Relaxed point defects in EuAl3 (P63/mmc)

Each is one defect in a periodic cell, named by the atoms that it adds and removes. Nearby atoms may have rearranged, and its site needn't be the most stable one. Unless it was free, the lattice is the bulk crystal's, which may come from another functional.

One interstitial N atom (Al54Eu18N, net moment 43.1 μB), relaxed in r2SCAN with the lattice free:
73
Lattice="-8.4211 -4.9095 0 8.4211 -4.9095 0 0 0 17.9323" pbc="T T T"
Eu -0.003 -6.549 0.656
Eu -2.815 -1.644 0.661
Eu 2.81 -1.644 0.661
Al -2.808 -6.57 2.288
Al 2.803 -6.571 2.288
Al -7 -4.084 2.276
Al -4.235 -4.085 2.276
Al -1.389 -4.086 2.28
Al 1.384 -4.086 2.28
Al 4.23 -4.085 2.276
Al 6.995 -4.084 2.276
Al -0.003 -1.655 2.293
Al -0.003 -9.807 4.472
Eu -0.003 -6.547 4.472
Al -2.812 -4.903 4.472
Al 2.807 -4.903 4.472
Al -5.623 -3.293 4.472
Al -0.003 -3.287 4.472
Al 5.618 -3.293 4.472
Eu -2.813 -1.644 4.472
Eu 2.808 -1.644 4.472
Al -2.808 -6.57 6.655
Al 2.803 -6.571 6.655
Al -7 -4.084 6.667
Al -4.235 -4.085 6.667
Al -1.389 -4.086 6.664
Al 1.384 -4.086 6.664
Al 4.23 -4.085 6.667
Al 6.995 -4.084 6.667
Al -0.003 -1.655 6.651
Eu -0.003 -6.549 8.287
Eu -2.815 -1.644 8.282
Eu 2.81 -1.644 8.282
Al -0.003 -9.815 8.948
Al -2.812 -4.903 8.955
Al 2.807 -4.903 8.955
Eu -2.794 -8.176 9.635
Eu 2.789 -8.176 9.635
Eu -0.003 -3.272 9.566
Al -4.233 -5.733 11.244
Al -1.383 -5.714 11.201
Al 1.378 -5.714 11.201
Al 4.228 -5.733 11.244
Al -2.795 -3.252 11.241
Al 2.79 -3.252 11.241
Al -1.426 -0.844 11.189
Al 1.421 -0.844 11.189
Al -0.003 -8.187 11.371
Eu -2.721 -8.187 13.438
N -0.003 -8.197 13.438
Eu 2.716 -8.187 13.438
Al -0.003 -6.335 13.438
Al -2.797 -4.917 13.438
Al 2.792 -4.917 13.438
Eu -0.003 -3.291 13.438
Al -2.79 -1.641 13.438
Al 2.785 -1.641 13.438
Al -0.003 -0.235 13.438
Al -0.003 -8.187 15.505
Al -4.233 -5.733 15.631
Al 4.228 -5.733 15.631
Al -2.795 -3.252 15.635
Al 2.79 -3.252 15.635
Al -1.383 -5.714 15.674
Al 1.378 -5.714 15.674
Al -1.426 -0.844 15.686
Al 1.421 -0.844 15.686
Eu -2.794 -8.176 17.241
Eu 2.789 -8.176 17.241
Eu -0.003 -3.272 17.309
Al -0.003 -9.815 17.927
Al -2.812 -4.903 17.921
Al 2.807 -4.903 17.921
